Relaxed point defects in Hf3ZrN4 (P63/mmc)

Each is one defect in a periodic cell, named by the atoms that it adds and removes. Nearby atoms may have rearranged, and its site needn't be the most stable one. Unless it was free, the lattice is the bulk crystal's, which may come from another functional.

One interstitial B atom (BHf42N56Zr14), relaxed in r2SCAN with the lattice free:
113
Lattice="-6.3929 -5.5461 -0.0282 -8.0122 2.7973 -0.019 -0.0624 -0.0353 -21.2962" pbc="T T T"
N -9.702 -3.761 -20.013
N -6.503 -3.759 -20.005
N -11.316 -0.973 -20.011
N -8.116 -0.964 -20.004
N -4.913 -0.978 -19.992
N -1.713 -0.981 -19.976
N -6.518 1.805 -20.007
Hf -8.104 -4.682 -18.699
Hf -12.928 -1.894 -18.736
Hf -9.706 -1.902 -18.722
Hf -6.525 -1.917 -18.718
Hf -3.323 -1.92 -18.707
Hf -8.123 0.879 -18.7
Hf -4.92 0.878 -18.702
N -11.308 -2.849 -17.519
N -8.101 -2.824 -17.469
N -4.935 -2.85 -17.541
N -9.716 -0.034 -17.464
N -6.547 -0.03 -17.496
N -3.3 -0.058 -17.445
N -0.121 -0.078 -17.435
Zr -6.496 -3.766 -16.014
Zr -9.653 -3.743 -16.001
Zr -11.211 -1.157 -16.033
Zr -8.093 -0.971 -16.002
Zr -5.024 -0.796 -16.018
Zr -6.53 1.84 -15.994
Zr -1.765 -1.022 -15.919
N -3.605 -2.082 -15.346
B -4.765 -2.751 -14.677
N -11.223 -2.822 -14.539
N -8.049 -2.789 -14.538
N -0.079 -0.051 -14.519
N -6.474 0.032 -14.521
N -9.48 -0.076 -14.447
N -3.212 0.158 -14.418
Hf -7.99 -4.607 -13.277
Hf -9.616 -1.85 -13.273
Hf -6.41 -1.863 -13.284
Hf -12.832 -1.824 -13.303
Hf -3.192 -1.848 -13.273
Hf -8.011 0.933 -13.259
Hf -4.826 0.933 -13.261
N -9.617 -3.693 -11.971
N -6.408 -3.702 -11.964
N -11.201 -0.909 -11.96
N -8.024 -0.916 -11.963
N -4.805 -0.913 -11.933
N -1.62 -0.93 -11.933
N -6.411 1.848 -11.947
Hf -14.4 -2.748 -10.654
Hf -11.229 -2.769 -10.643
Hf -8.002 -2.767 -10.64
Hf -4.814 -2.784 -10.644
Hf -9.61 0.023 -10.62
Hf -6.431 -0.007 -10.618
Hf -3.204 0.008 -10.611
N -8.017 -4.624 -9.307
N -9.622 -1.853 -9.319
N -6.406 -1.851 -9.302
N -3.219 -1.859 -9.297
N -12.808 -1.822 -9.313
N -8.02 0.942 -9.304
N -4.816 0.926 -9.298
Hf -9.615 -3.692 -8.009
Hf -6.416 -3.706 -8.021
Hf -11.223 -0.912 -8.022
Hf -8.019 -0.916 -8.018
Hf -4.814 -0.924 -8.009
Hf -1.608 -0.939 -7.998
Hf -6.431 1.851 -8.013
N -14.421 -2.758 -6.792
N -11.224 -2.767 -6.787
N -8.015 -2.774 -6.774
N -4.817 -2.783 -6.768
N -9.627 0.009 -6.775
N -6.422 0 -6.763
N -3.22 -0.007 -6.759
Zr -12.827 -1.841 -5.35
Zr -8.02 -4.63 -5.341
Zr -6.422 -1.854 -5.332
Zr -3.221 -1.86 -5.322
Zr -9.624 -1.846 -5.342
Zr -8.031 0.931 -5.333
Zr -4.83 0.922 -5.322
N -11.227 -2.772 -3.911
N -8.027 -2.779 -3.9
N -4.824 -2.787 -3.891
N -9.634 0.004 -3.904
N -6.432 -0.006 -3.891
N -3.228 -0.009 -3.883
N -0.027 -0.017 -3.872
Hf -9.63 -3.709 -2.666
Hf -6.429 -3.711 -2.666
Hf -11.237 -0.918 -2.67
Hf -8.037 -0.929 -2.66
Hf -6.439 1.847 -2.657
Hf -4.831 -0.935 -2.649
Hf -1.632 -0.947 -2.637
N -8.027 -4.634 -1.375
N -12.844 -1.855 -1.385
N -9.64 -1.855 -1.376
N -6.438 -1.864 -1.37
N -3.235 -1.869 -1.36
N -8.039 0.923 -1.365
N -4.848 0.919 -1.356
Hf -11.236 -2.779 -0.047
Hf -8.043 -2.785 -0.038
Hf -4.833 -2.792 -0.034
Hf -9.652 -0.002 -0.041
Hf -6.445 -0.016 -0.033
Hf -3.241 -0.023 -0.026
Hf -0.052 -0.026 -0.011
